Relaxed crystal structures

RbMnF3 (Pm-3m), relaxed in r2SCANh:
{"group": "Pm-3m", "cell": {"a": 4.221}, "sites": [["Rb", "1b", 0.5, 0.5, 0.5], ["Mn", "1a", 0, 0, 0], ["F", "3d", 0.5, 0, 0]]}

AgMnF3 (Fddd), relaxed in r2SCAN+U:
{"group": "Fddd", "origin": 2, "cell": {"a": 6.884, "b": 9.712, "c": 19.323}, "sites": [["Ag", "16g", 0.125, 0.125, 0.8904], ["Mn", "16g", 0.125, 0.125, 0.7118], ["F", "16e", 0.8178, 0.125, 0.125], ["F", "32h", 0.095, 0.3443, 0.7131]]}

MnF3 (I4122), relaxed in r2SCAN+U:
{"group": "I4_122", "cell": {"a": 8.286, "c": 9.246}, "sites": [["Mn", "8e", 0.1261, 0.8739, 0], ["F", "8d", 0.1036, 0.1036, 0], ["F", "16g", 0.1205, 0.8455, 0.2317]]}
